Relaxed structures from a DFT study of interstitial O in a stack of monoclinic HfO2(001) between TiN(111) electrodes

They can include metastable forms and reference structures, such as a clean host or a free molecule. Learned potentials proposed many of the starting structures, and made any amorphous part.

A periodic cell (Hf72N60O145Ti80, net moment 0.2 μB), relaxed in r2SCAN:
357
Lattice="15.3412 0 0 0 10.3626 0 -0.6477 1.15 25.4566" pbc="T T T"
Ti 4.849 2.8 0.015
Ti 4.856 7.968 0.024
Ti 6.459 0.144 0.087
Ti 9.399 0.088 0.139
Ti 0.284 0.226 0.076
Ti 1.733 2.728 0.11
Ti 7.962 2.798 0.101
Ti 6.486 5.341 0.057
Ti 9.445 5.335 0.125
Ti 0.241 5.403 0.102
Ti 1.742 7.94 0.106
Ti 7.906 7.944 0.082
N 1.855 1.006 1.136
N 4.865 1.015 1.134
N 11.03 1.016 1.134
N 14.077 1.052 1.134
N 3.334 3.609 1.147
N 12.553 3.649 1.124
N 1.833 6.19 1.101
N 4.855 6.194 1.118
N 11.031 6.201 1.109
N 14.038 6.242 1.133
N 0.235 8.81 1.14
N 12.533 8.827 1.105
N 7.932 1.04 1.225
N 0.256 3.621 1.159
N 6.403 3.618 1.169
N 9.5 3.594 1.177
N 7.954 6.212 1.2
N 9.481 8.749 1.186
N 3.323 8.775 1.15
N 6.406 8.774 1.177
Ti 3.343 1.847 2.323
Ti 12.56 1.879 2.288
Ti 1.831 4.496 2.33
Ti 4.866 4.476 2.312
Ti 11.036 4.478 2.316
Ti 14.054 4.481 2.312
Ti 3.321 7.033 2.315
Ti 9.467 7.074 2.349
Ti 12.54 7.054 2.274
Ti 4.866 9.637 2.328
Ti 1.82 9.663 2.332
Ti 11.03 9.662 2.344
Ti 14.054 9.661 2.299
Ti 0.278 1.885 2.385
Ti 6.415 1.894 2.368
Ti 9.457 1.903 2.377
Ti 7.942 4.486 2.39
Ti 0.258 7.076 2.358
Ti 6.431 7.064 2.374
Ti 7.935 9.643 2.394
N 12.537 0.173 3.564
N 1.802 2.733 3.594
N 4.86 2.741 3.58
N 7.944 2.754 3.619
N 11.022 2.759 3.586
N 14.064 2.757 3.566
N 0.263 5.334 3.58
N 3.328 5.334 3.578
N 6.402 5.336 3.593
N 9.492 5.337 3.609
N 12.539 5.359 3.561
N 1.798 7.912 3.589
N 4.865 7.915 3.58
N 7.948 7.924 3.622
N 11.019 7.939 3.588
N 14.058 7.942 3.559
N 0.262 10.509 3.58
N 3.329 10.511 3.581
N 6.399 10.517 3.596
N 9.489 10.518 3.61
Ti 1.785 0.996 4.848
Ti 4.857 0.994 4.819
Ti 7.937 1.035 4.835
Ti 14.074 1.033 4.805
Ti 0.271 3.627 4.803
Ti 3.318 3.586 4.806
Ti 6.406 3.602 4.826
Ti 12.537 3.61 4.825
Ti 1.78 6.179 4.844
Ti 4.852 6.173 4.806
Ti 7.937 6.218 4.841
Ti 11.008 6.23 4.848
Ti 14.079 6.22 4.803
Ti 0.272 8.806 4.796
Ti 3.322 8.766 4.814
Ti 6.404 8.785 4.833
Ti 12.541 8.791 4.823
Ti 11.012 1.047 4.851
Ti 9.471 3.615 4.869
Ti 9.468 8.795 4.869
N 0.265 1.849 6.02
N 3.333 1.853 6.023
N 6.399 1.857 6.016
N 9.492 1.887 6.024
N 12.505 1.931 6.04
N 1.807 4.433 6.026
N 4.848 4.489 5.994
N 11.016 4.489 6.035
N 14.083 4.473 5.998
N 0.264 7.032 6.019
N 3.333 7.034 6.022
N 6.396 7.039 6.016
N 9.494 7.069 6.026
N 12.506 7.111 6.039
N 1.808 9.612 6.025
N 4.844 9.669 5.996
N 11.015 9.67 6.033
N 14.085 9.651 5.999
N 7.922 4.465 6.053
N 7.922 9.645 6.054
Ti 1.788 2.707 7.14
Ti 14.09 2.711 7.091
Ti 4.9 2.773 7.065
Ti 6.403 5.291 7.127
Ti 9.461 5.372 7.133
Ti 12.617 5.365 7.073
Ti 1.783 7.887 7.139
Ti 14.089 7.893 7.093
Ti 4.902 7.952 7.066
Ti 6.401 10.471 7.122
Ti 12.618 10.547 7.075
Ti 9.459 10.555 7.134
Ti 7.928 2.692 7.195
Ti 0.257 5.247 7.152
Ti 3.348 5.299 7.174
Ti 7.933 7.869 7.198
Ti 0.257 10.43 7.155
Ti 3.347 10.479 7.177
Ti 11.01 2.832 7.268
Ti 11.011 8.017 7.27
O 13.959 1.061 8.432
O 3.354 3.431 8.387
O 13.957 6.242 8.433
O 3.354 8.612 8.386
O 6.266 3.534 8.459
O 6.27 8.718 8.457
O 7.926 0.882 8.55
O 0.433 3.532 8.552
O 7.923 6.066 8.55
O 0.432 8.714 8.553
O 11.208 2.871 9.295
O 11.208 8.05 9.295
Hf 4.234 1.77 9.637
Hf 4.231 6.95 9.638
Hf 9.522 1.875 9.686
Hf 9.521 7.057 9.687
Hf 2.162 4.519 9.803
Hf 2.162 9.7 9.804
Hf 15.009 2.069 9.865
Hf 7.285 4.517 9.942
Hf 12.239 4.474 9.874
Hf 15.008 7.251 9.865
Hf 7.285 9.697 9.942
Hf 12.239 9.654 9.876
O 5.597 0.489 10.317
O 5.596 5.672 10.318
O 10.637 5.548 10.411
O 10.636 10.727 10.41
O 0.566 5.578 10.456
O 0.567 10.759 10.457
O 13.776 3.402 10.83
O 13.776 8.583 10.834
O 8.738 3.337 10.944
O 8.738 8.518 10.948
O 3.538 3.314 10.971
O 3.537 8.494 10.971
O 3.158 0.714 11.18
O 8.286 0.768 11.238
O 13.494 0.831 11.196
O 3.157 5.895 11.182
O 8.286 5.949 11.241
O 13.493 6.013 11.198
O 0.987 3.202 11.392
O 0.987 8.384 11.394
O 6.305 3.544 11.594
O 6.306 8.725 11.597
O 11.48 3.656 11.86
O 11.479 8.836 11.862
Hf 4.723 4.776 12.131
Hf 14.913 4.774 12.13
Hf 4.723 9.956 12.131
Hf 14.913 9.955 12.131
Hf 9.838 4.806 12.221
Hf 9.836 9.987 12.222
Hf 2.428 2.204 12.544
Hf 2.426 7.385 12.546
Hf 7.562 2.228 12.572
Hf 12.676 2.22 12.562
Hf 7.563 7.41 12.576
Hf 12.675 7.4 12.565
O 5.952 1 12.944
O 5.953 6.18 12.947
O 0.878 0.893 12.995
O 11.031 1.08 12.953
O 0.876 6.075 12.997
O 11.032 6.259 12.959
O 4.02 3.313 13.52
O 14.262 3.273 13.493
O 4.019 8.494 13.522
O 14.262 8.455 13.499
O 9.134 3.306 13.57
O 9.136 8.487 13.577
O 3.575 0.673 13.779
O 8.68 0.668 13.824
O 13.811 5.804 13.81
O 3.576 5.856 13.781
O 8.683 5.852 13.83
O 13.811 10.985 13.809
O 1.608 3.024 14.278
O 6.743 2.999 14.349
O 1.607 8.204 14.282
O 6.744 8.179 14.355
O 11.96 2.87 14.495
O 11.96 8.05 14.498
Hf 0.003 1.745 14.76
Hf 5.122 1.769 14.763
Hf 10.247 1.766 14.804
Hf 0 6.929 14.764
Hf 10.248 6.947 14.811
Hf 5.122 6.951 14.766
Hf 2.889 4.373 15.174
Hf 8.011 4.369 15.208
Hf 13.134 4.353 15.215
Hf 8.012 9.549 15.212
Hf 13.135 9.533 15.218
Hf 2.888 9.555 15.177
O 11.43 5.454 15.526
O 11.43 10.631 15.519
O 1.264 5.574 15.576
O 6.365 5.56 15.57
O 1.262 10.748 15.575
O 6.364 10.735 15.567
O 14.703 3.246 16.144
O 4.449 3.256 16.135
O 4.45 8.436 16.139
O 9.58 3.257 16.179
O 9.583 8.435 16.191
O 14.706 8.427 16.159
O 3.999 5.9 16.413
O 9.108 5.907 16.435
O 14.23 5.913 16.429
O 3.998 11.082 16.405
O 9.109 11.086 16.416
O 14.234 11.088 16.425
O 2.104 3.625 16.995
O 7.197 3.596 16.999
O 2.106 8.805 17.005
O 7.208 8.779 17.017
O 12.406 3.713 17.13
O 12.405 8.893 17.131
Hf 0.456 4.812 17.402
Hf 5.557 4.79 17.394
Hf 10.682 4.8 17.411
Hf 0.453 9.984 17.408
Hf 5.553 9.965 17.391
Hf 10.672 9.967 17.403
Hf 3.323 2.204 17.807
Hf 8.448 2.203 17.817
Hf 13.586 2.205 17.832
Hf 3.32 7.38 17.819
Hf 8.453 7.384 17.843
Hf 13.581 7.391 17.851
O 11.854 1.121 18.096
O 11.848 6.324 18.109
O 6.815 0.978 18.215
O 1.665 1.05 18.164
O 1.666 6.229 18.18
O 6.816 6.166 18.225
O -0.199 3.33 18.772
O 4.889 3.311 18.762
O 10.007 3.304 18.777
O -0.198 8.511 18.806
O 4.888 8.489 18.768
O 10.009 8.497 18.808
O 9.547 5.835 19.037
O 4.437 5.851 19.041
O 14.668 5.853 19.049
O 4.438 11.03 19.023
O 9.524 11.004 19.006
O 14.666 11.021 19.054
O 2.548 2.924 19.649
O 7.627 2.963 19.609
O 2.539 8.1 19.665
O 7.637 8.134 19.657
O 12.869 2.808 19.756
O 12.854 8.016 19.786
Hf 6.011 1.744 20.014
Hf 11.141 1.716 19.99
Hf 0.876 1.781 20.048
Hf 6.017 6.919 20.036
Hf 11.129 6.925 20.029
Hf 0.866 6.961 20.072
Hf 8.908 4.347 20.429
Hf 3.724 4.379 20.424
Hf 14.012 4.372 20.438
Hf 3.724 9.558 20.415
Hf 8.871 9.576 20.447
Hf 14.021 9.556 20.48
O 12.297 5.442 20.661
O 12.305 10.6 20.7
O 2.078 5.523 20.777
O 2.095 10.721 20.771
O 7.291 5.571 20.942
O 7.233 10.743 20.961
O 10.542 3.287 21.321
O 0.199 3.225 21.412
O 5.295 3.213 21.371
O 5.29 8.398 21.379
O 10.452 8.456 21.409
O 0.188 8.4 21.482
O 4.865 11.048 21.636
O 9.938 11.063 21.552
O 4.921 5.833 21.657
O -0.291 5.86 21.693
O 9.945 5.878 21.656
O -0.274 11.048 21.687
O 8.088 3.457 22.163
O 2.955 3.695 22.263
O 7.985 8.694 22.291
O 2.983 8.883 22.27
O 13.263 3.842 22.369
O 13.275 9.071 22.508
Hf 6.447 4.564 22.596
Hf 1.254 4.757 22.708
Hf 11.522 4.779 22.679
Hf 6.306 9.832 22.656
Hf 11.449 9.93 22.697
Hf 1.313 9.963 22.729
Hf 14.038 2.044 22.858
Hf 4.042 2.146 22.939
Hf 4.055 7.288 22.926
Hf 14.082 7.264 22.91
Hf 9.402 7.453 22.946
Hf 9.688 2.294 22.951
O 12.101 1.479 23.095
O 2.295 6.391 23.243
O 12.177 6.618 23.161
O 2.262 1.272 23.32
O 5.668 3.122 24.07
O 5.66 8.283 24.087
O -0.122 3.075 24.188
O 7.3 5.614 24.157
O 4.518 10.816 24.241
O 7.242 10.769 24.231
O 10.12 10.936 24.239
O 4.456 5.67 24.307
O 8.717 2.962 24.541
Ti 11.928 1.309 25.251
Ti 2.623 6.385 25.302
Ti 11.927 6.501 25.271
Ti 2.695 1.219 25.359
Ti 10.388 3.899 25.423
Ti 10.351 9.11 25.41
Ti 13.435 9.136 25.399
Ti 13.457 3.924 25.45

A periodic cell (Hf72N60O145Ti80, net moment 1 μB), relaxed in r2SCAN:
357
Lattice="15.3412 0 0 0 10.3626 0 -0.6477 1.15 25.4566" pbc="T T T"
Ti 10.97 2.79 0.017
Ti 14.061 2.807 0.016
Ti 6.384 5.37 0.006
Ti 12.529 5.414 0.016
Ti 4.816 7.959 0.004
Ti 14.024 8.002 -0.003
Ti 9.365 0.088 0.128
Ti 0.24 0.222 0.087
Ti 6.427 0.16 0.083
Ti 1.715 2.709 0.103
Ti 4.842 2.708 0.052
Ti 7.923 2.766 0.098
Ti 9.401 5.304 0.122
Ti 0.143 5.367 0.062
Ti 1.686 7.91 0.068
Ti 7.876 7.94 0.076
N 1.816 0.994 1.135
N 4.821 1.002 1.143
N 10.994 1.02 1.141
N 14.04 1.053 1.138
N 3.299 3.595 1.13
N 6.366 3.627 1.134
N 12.509 3.663 1.133
N 1.766 6.165 1.092
N 4.814 6.187 1.113
N 10.961 6.223 1.147
N 0.209 8.803 1.143
N 3.279 8.768 1.136
N 12.497 8.836 1.132
N 7.907 1.032 1.228
N 0.218 3.608 1.156
N 9.447 3.592 1.213
N 7.905 6.202 1.177
N 14.018 6.248 1.177
N 6.372 8.768 1.168
N 9.448 8.751 1.188
Ti 3.298 1.841 2.327
Ti 12.529 1.889 2.313
Ti 1.78 4.483 2.317
Ti 4.823 4.459 2.29
Ti 3.297 7.027 2.288
Ti 0.2 7.067 2.35
Ti 12.508 7.071 2.327
Ti 4.831 9.64 2.327
Ti 1.782 9.651 2.328
Ti 10.992 9.674 2.344
Ti 14.026 9.67 2.318
Ti 0.244 1.876 2.382
Ti 6.387 1.891 2.374
Ti 9.422 1.898 2.38
Ti 7.877 4.484 2.366
Ti 10.99 4.487 2.364
Ti 14.023 4.469 2.36
Ti 6.376 7.041 2.355
Ti 9.441 7.082 2.356
Ti 7.905 9.643 2.391
N 12.504 0.176 3.574
N 1.767 2.729 3.593
N 4.827 2.737 3.576
N 7.907 2.755 3.619
N 10.984 2.759 3.6
N 14.034 2.755 3.58
N 0.233 5.33 3.582
N 3.292 5.325 3.565
N 6.359 5.33 3.583
N 9.442 5.339 3.611
N 12.505 5.361 3.589
N 1.764 7.903 3.58
N 4.823 7.908 3.57
N 7.906 7.919 3.612
N 10.977 7.943 3.599
N 14.032 7.948 3.58
N 0.232 10.507 3.585
N 3.293 10.499 3.581
N 6.362 10.509 3.594
N 9.453 10.522 3.611
Ti 1.754 0.989 4.846
Ti 4.823 0.989 4.814
Ti 7.896 1.029 4.835
Ti 14.042 1.037 4.809
Ti 0.241 3.621 4.812
Ti 3.287 3.58 4.803
Ti 6.369 3.601 4.826
Ti 12.502 3.611 4.847
Ti 1.75 6.175 4.832
Ti 4.814 6.167 4.798
Ti 7.904 6.216 4.834
Ti 14.051 6.221 4.821
Ti 0.241 8.805 4.808
Ti 3.287 8.759 4.815
Ti 6.37 8.78 4.828
Ti 12.505 8.793 4.832
Ti 10.978 1.05 4.857
Ti 9.432 3.614 4.869
Ti 10.973 6.23 4.866
Ti 9.434 8.795 4.869
N 0.237 1.846 6.029
N 3.304 1.849 6.022
N 6.367 1.856 6.013
N 9.455 1.888 6.026
N 12.473 1.93 6.049
N 1.779 4.431 6.026
N 4.816 4.487 5.991
N 10.98 4.492 6.044
N 14.056 4.471 6.011
N 0.237 7.028 6.025
N 3.304 7.03 6.017
N 6.362 7.035 6.008
N 9.458 7.071 6.029
N 12.475 7.114 6.049
N 1.78 9.608 6.029
N 4.814 9.664 5.992
N 10.982 9.675 6.04
N 14.054 9.652 6.008
N 7.884 4.462 6.051
N 7.885 9.639 6.053
Ti 1.759 2.702 7.143
Ti 14.06 2.709 7.106
Ti 4.871 2.769 7.06
Ti 6.37 5.292 7.126
Ti 9.422 5.372 7.133
Ti 12.59 5.368 7.083
Ti 1.757 7.878 7.14
Ti 4.873 7.947 7.062
Ti 14.061 7.89 7.103
Ti 6.368 10.468 7.122
Ti 12.591 10.549 7.082
Ti 9.424 10.555 7.128
Ti 7.898 2.691 7.198
Ti 0.235 5.244 7.162
Ti 3.323 5.297 7.168
Ti 7.898 7.864 7.196
Ti 0.232 10.427 7.161
Ti 3.322 10.476 7.171
Ti 10.978 2.836 7.269
Ti 10.981 8.019 7.268
O 13.922 1.051 8.448
O 3.329 3.427 8.384
O 13.927 6.238 8.447
O 3.329 8.607 8.382
O 7.905 0.883 8.548
O 6.24 3.53 8.461
O 6.243 8.712 8.46
O 0.414 3.541 8.553
O 7.898 6.069 8.551
O 0.413 8.721 8.552
O 11.193 2.876 9.283
O 11.193 8.058 9.281
Hf 4.235 1.77 9.634
Hf 4.233 6.951 9.635
Hf 9.517 1.867 9.681
Hf 9.518 7.048 9.682
Hf 2.164 4.52 9.806
Hf 2.164 9.701 9.805
Hf 15.007 2.062 9.857
Hf 7.284 4.509 9.933
Hf 12.242 4.467 9.874
Hf 15.008 7.245 9.86
Hf 12.242 9.649 9.874
Hf 7.284 9.69 9.933
O 5.599 0.49 10.315
O 5.599 5.673 10.318
O 10.661 5.569 10.425
O 10.657 10.745 10.42
O 0.572 5.579 10.46
O 0.571 10.759 10.459
O 13.781 3.399 10.833
O 13.78 8.581 10.835
O 8.74 3.333 10.94
O 8.739 8.514 10.941
O 3.547 3.316 10.969
O 3.546 8.497 10.97
O 3.163 0.715 11.18
O 8.294 0.76 11.236
O 13.502 0.825 11.201
O 3.164 5.895 11.184
O 8.295 5.941 11.24
O 13.505 6.006 11.205
O 0.995 3.203 11.392
O 0.994 8.383 11.394
O 6.311 3.542 11.592
O 6.312 8.723 11.595
O 11.47 3.63 11.828
O 11.469 8.81 11.83
Hf 4.735 4.779 12.128
Hf 14.927 4.775 12.132
Hf 4.733 9.96 12.127
Hf 14.925 9.956 12.131
Hf 9.851 4.805 12.216
Hf 9.849 9.986 12.215
Hf 2.438 2.208 12.539
Hf 2.438 7.388 12.542
Hf 7.575 2.231 12.566
Hf 12.687 2.223 12.553
Hf 7.575 7.413 12.569
Hf 12.686 7.403 12.556
O 5.969 0.999 12.945
O 5.973 6.177 12.949
O 0.894 0.893 12.996
O 11.063 1.053 12.969
O 0.896 6.072 13.001
O 11.069 6.226 12.981
O 4.035 3.313 13.519
O 14.274 3.274 13.494
O 4.035 8.495 13.52
O 14.274 8.456 13.499
O 9.147 3.306 13.565
O 9.148 8.487 13.57
O 13.831 0.629 13.811
O 3.593 0.676 13.777
O 8.703 0.672 13.826
O 13.834 5.813 13.818
O 3.596 5.859 13.783
O 8.707 5.855 13.834
O 1.622 3.031 14.275
O 6.759 3.008 14.345
O 1.622 8.211 14.278
O 6.76 8.187 14.349
O 11.947 2.918 14.452
O 11.949 8.095 14.452
Hf 0.024 1.745 14.759
Hf 5.143 1.772 14.758
Hf 10.271 1.77 14.8
Hf 0.025 6.928 14.767
Hf 5.144 6.954 14.763
Hf 10.271 6.954 14.807
Hf 2.91 4.374 15.17
Hf 8.034 4.369 15.204
Hf 13.154 4.353 15.208
Hf 13.156 9.53 15.208
Hf 2.911 9.555 15.171
Hf 8.034 9.55 15.207
O 11.495 5.522 15.577
O 1.296 5.584 15.584
O 6.399 5.573 15.577
O 6.395 10.747 15.57
O 11.484 10.678 15.55
O 1.289 10.753 15.576
O 4.476 3.262 16.133
O 14.725 3.253 16.144
O 4.476 8.441 16.136
O 9.603 3.264 16.175
O 9.604 8.442 16.185
O 14.728 8.432 16.157
O 4.031 5.903 16.418
O 9.147 5.908 16.444
O 14.266 5.908 16.447
O 4.026 11.084 16.401
O 9.144 11.087 16.423
O 14.263 11.088 16.431
O 2.124 3.62 16.984
O 7.222 3.595 16.995
O 2.129 8.8 16.997
O 7.231 8.778 17.012
O 12.388 3.652 17.061
O 12.385 8.818 17.067
Hf 0.49 4.815 17.411
Hf 5.595 4.8 17.393
Hf 10.718 4.802 17.416
Hf 0.485 9.993 17.407
Hf 5.586 9.974 17.388
Hf 10.712 9.977 17.404
Hf 3.353 2.21 17.798
Hf 8.48 2.211 17.816
Hf 13.622 2.231 17.828
Hf 3.359 7.39 17.812
Hf 8.488 7.395 17.84
Hf 13.62 7.404 17.854
O 6.859 0.977 18.222
O 1.699 1.053 18.163
O 11.937 1.065 18.156
O 1.715 6.217 18.192
O 6.867 6.162 18.238
O 11.976 6.192 18.243
O -0.168 3.339 18.776
O 4.924 3.316 18.756
O 10.036 3.311 18.778
O -0.168 8.516 18.803
O 4.922 8.496 18.76
O 10.045 8.501 18.803
O 9.604 5.857 19.049
O 4.476 11.041 19.018
O 9.574 11.022 19.015
O 4.493 5.862 19.052
O 14.714 5.875 19.094
O 14.701 11.045 19.067
O 2.574 2.944 19.626
O 7.662 2.983 19.608
O 2.57 8.118 19.648
O 7.669 8.158 19.647
O 12.829 2.974 19.664
O 12.806 8.163 19.674
Hf 11.19 1.747 19.998
Hf 6.052 1.752 20.014
Hf 6.072 6.928 20.042
Hf 11.176 6.96 20.036
Hf 0.917 1.785 20.05
Hf 0.938 6.943 20.074
Hf 3.787 4.368 20.409
Hf 8.951 4.35 20.442
Hf 3.761 9.565 20.405
Hf 14.05 4.391 20.493
Hf 8.898 9.597 20.45
Hf 14.048 9.563 20.47
O 2.175 5.547 20.795
O 2.131 10.724 20.763
O 12.433 10.755 20.811
O 7.36 5.611 20.973
O 12.548 5.795 21.019
O 7.276 10.77 20.973
O 10.617 3.344 21.332
O 0.217 3.227 21.407
O 5.357 3.218 21.37
O 5.341 8.411 21.361
O 10.446 8.463 21.411
O 0.209 8.381 21.473
O 10.073 5.909 21.636
O 4.897 11.049 21.628
O 9.99 11.079 21.554
O 4.967 5.823 21.704
O -0.24 11.019 21.722
O -0.149 5.828 21.765
O 8.172 3.48 22.166
O 2.995 3.634 22.203
O 13.182 3.704 22.255
O 8 8.703 22.289
O 3.021 8.872 22.256
O 13.185 8.883 22.371
Hf 6.487 4.579 22.614
Hf 1.361 4.707 22.726
Hf 6.335 9.845 22.658
Hf 11.456 9.893 22.722
Hf 1.358 9.961 22.747
Hf 11.592 4.865 22.758
Hf 14.012 1.992 22.865
Hf 4.076 2.127 22.945
Hf 4.134 7.311 22.915
Hf 14.26 7.287 22.916
Hf 9.787 2.307 22.969
Hf 9.371 7.42 22.963
O 12.061 1.461 23.177
O 2.277 1.277 23.312
O 2.51 6.265 23.293
O 5.674 3.121 24.07
O 13.193 5.731 24.055
O 5.715 8.301 24.087
O -0.2 3.094 24.185
O 7.354 5.631 24.161
O 10.294 5.768 24.227
O 4.511 10.791 24.234
O 7.235 10.787 24.238
O 10.089 10.924 24.244
O 8.732 2.985 24.523
Ti 2.652 1.197 25.348
Ti 11.906 1.31 25.268
Ti 2.599 6.401 25.305
Ti 10.331 9.115 25.423
